Relaxed surfaces of Ag2CdGeTe3Se (Cm)

Miller indices refer to the conventional cell with roughly a = 8.9 Å, b = 9.0 Å, c = 7.7 Å, beta = 124.9°. A slab's termination, or an adsorbate's site, needn't be the most stable one. Unless it was free, the lattice is the bulk crystal's, which may come from another functional.

A (001) slab (6 Ag, 3 Cd, 3 Ge, 3 Se and 9 Te atoms), relaxed in r2SCAN+rVV10 with the first 14 atoms held:
24
Lattice="6.2098 0 0 -0.0913 6.2091 0 0 0 33.1195" pbc="T T F"
Se 3.153 3.2 11.856
Te 5.968 6.057 12.05
Ag 4.658 1.777 13.44
Ag 1.709 4.684 13.44
Te 3.104 0.2 15.112
Te 0.155 3.106 15.112
Ge 1.512 1.534 16.682
Cd 4.63 4.698 16.699
Se 0.151 0.153 18.096
Te 2.966 3.01 18.29
Ag 4.916 1.636 19.68
Ag 1.564 4.939 19.68
Te 3.362 0.059 21.351
Te 0.01 3.362 21.351
Ag 1.425 4.631 8.505
Te 3.461 0.077 8.83
Te 5.73 2.925 8.812
Cd 1.518 1.537 10.395
Ge 4.527 4.577 10.45
Ge 4.634 4.698 22.93
Cd 1.635 1.659 23
Se 3.519 3.137 24.377
Te 5.943 0.14 24.592
Ag 1.643 4.699 24.688

A (010) slab (6 Ag, 3 Cd, 3 Ge, 3 Se and 9 Te atoms), relaxed in r2SCAN+rVV10:
24
Lattice="7.5655 0 0 -2.6363 7.1897 0 0 0 27.3868" pbc="T T F"
Te 2.896 1.13 7.096
Ag 0.494 0.684 7.967
Te 1.432 4.569 8.871
Ge 3.762 0 9.182
Se 6.073 0.792 9.439
Cd -0.861 3.35 9.854
Ag 1.989 3.502 11.34
Te 2.552 0.757 11.371
Ag 4.918 7.006 11.376
Te 4.796 4.296 11.646
Te 6.462 0.919 13.693
Ge 6.211 3.527 13.693
Se 0.968 4.244 13.693
Cd 1.207 6.957 13.693
Te 4.796 4.296 15.741
Te 2.552 0.757 16.016
Ag 1.989 3.502 16.047
Ag 4.918 7.006 16.011
Cd -0.861 3.35 17.533
Se 6.073 0.792 17.948
Ge 3.762 0 18.205
Te 1.432 4.569 18.516
Ag 0.494 0.684 19.42
Te 2.896 1.13 20.291

A (001) slab (6 Ag, 3 Cd, 3 Ge, 3 Se and 9 Te atoms), relaxed in r2SCAN+rVV10 with the first 12 atoms held:
24
Lattice="6.2098 0 0 -0.0913 6.2091 0 0 0 31.4477" pbc="T T F"
Ag 4.803 1.522 11.768
Ag 1.451 4.824 11.768
Te 6.106 3.248 13.44
Te 3.157 6.153 13.44
Cd 1.514 1.536 15.028
Ge 4.515 4.581 15.01
Se 3.153 3.2 16.424
Te 5.968 6.057 16.618
Ag 4.658 1.777 18.008
Ag 1.709 4.684 18.008
Te 3.104 0.2 19.68
Te 0.155 3.106 19.68
Te 2.888 0.022 7.208
Te -0.02 2.888 7.208
Cd 4.521 4.588 8.745
Ge 1.408 1.429 8.779
Se 0.041 0.041 10.217
Te 2.854 2.897 10.422
Cd 4.592 4.66 21.389
Ge 1.415 1.436 21.554
Ag 4.764 1.737 21.653
Ag 1.667 4.789 21.653
Se 6.078 6.168 23.059
Te 2.904 2.947 23.265

A (221) slab (10 Ag, 5 Cd, 5 Ge, 5 Se and 15 Te atoms), relaxed in r2SCAN+rVV10 with the first 8 atoms held:
40
Lattice="6.2098 0 0 0.2958 17.5247 0 0 0 23.4353" pbc="T T F"
Te 3.148 14.489 11.624
Ag 5.098 16.442 11.622
Te 3.249 1.215 11.672
Ge 4.606 3.437 11.655
Se 3.245 5.414 11.664
Cd 4.812 12.17 11.71
Ag 4.749 7.541 11.763
Te 3.195 9.838 11.814
Te 2.966 1.284 6.705
Se 3.38 9.906 6.92
Te 2.94 5.939 7.192
Te 3.036 14.423 7.303
Ag 3.963 3.508 7.833
Ag 4.299 12.101 7.947
Ge 4.124 8.033 8.025
Cd 4.544 16.774 7.983
Ag 1.957 1.189 9.219
Ag 2.233 10.029 9.252
Te 0.344 12.154 9.449
Te 6.097 3.196 9.525
Te 6.223 8.095 9.472
Ge 1.637 14.434 9.45
Se 0.482 16.531 9.548
Cd 1.458 5.502 9.602
Cd 1.388 1.324 13.811
Te 6.124 3.703 13.784
Ge 1.489 10.023 13.841
Se 0.279 12.107 13.82
Te 0.306 7.694 13.877
Te 6.459 16.339 14.027
Ag 2.247 5.494 14.116
Ag 2.069 14.062 14.154
Ag 4.358 12.25 15.28
Ge 4.363 16.594 15.435
Ag 4.003 3.369 15.476
Cd 4.189 7.584 15.505
Se 3 1.02 16.027
Te 2.871 10.078 16.012
Te 3.438 14.515 16.496
Te 2.949 5.491 16.735

A (110) slab (12 Ag, 6 Cd, 6 Ge, 6 Se and 18 Te atoms), relaxed in r2SCAN+rVV10 with the first 22 atoms held:
48
Lattice="7.5655 0 0 -2.6363 11.3995 0 0 0 31.1382" pbc="T T F"
Te 6.569 4.088 11.96
Te 1.468 9.788 11.96
Cd 3.917 3.422 12.779
Cd -1.184 9.122 12.779
Te 0.095 0.071 13.62
Te 2.56 5.771 13.62
Ag -0.071 5.215 14.304
Ag 2.394 10.915 14.304
Se 3.748 1.709 14.887
Se -1.353 7.409 14.887
Ge 1.485 1.205 15.508
Ge 3.95 6.904 15.508
Te 0.095 3.284 16.231
Te 2.56 8.984 16.231
Ag 5.03 2.729 16.915
Ag -0.071 8.429 16.915
Te 4.105 5.254 17.539
Te -0.996 10.953 17.539
Cd 1.452 4.588 18.359
Cd 3.917 10.287 18.359
Te 5.196 1.237 19.2
Te 0.095 6.936 19.2
Te 0.303 10.65 7.649
Te 5.168 4.999 7.907
Cd 5.817 2.63 8.949
Ag -1.747 9.765 9.038
Se 1.03 6.415 9.144
Ag 2.797 4.567 9.306
Se 6.325 0.198 9.356
Ge 1.307 11.311 9.844
Ge -1.077 5.883 9.996
Te 2.674 2.15 10.603
Te 4.96 7.88 10.708
Ag 0.009 1.564 11.275
Ag 2.274 7.184 11.268
Ag 5.066 6.169 20
Ag 2.525 0.26 20.108
Se 1.484 2.729 20.267
Se 3.725 8.459 20.31
Ge 6.767 2.569 21.007
Ge 1.526 7.801 21.19
Ag 2.853 4.395 21.654
Ag 4.881 10.25 21.66
Cd 4.776 0.055 21.973
Te 5.499 4.51 22.088
Te 0.028 9.762 22.171
Te 7.011 1.044 23.146
Te 1.828 6.37 23.199
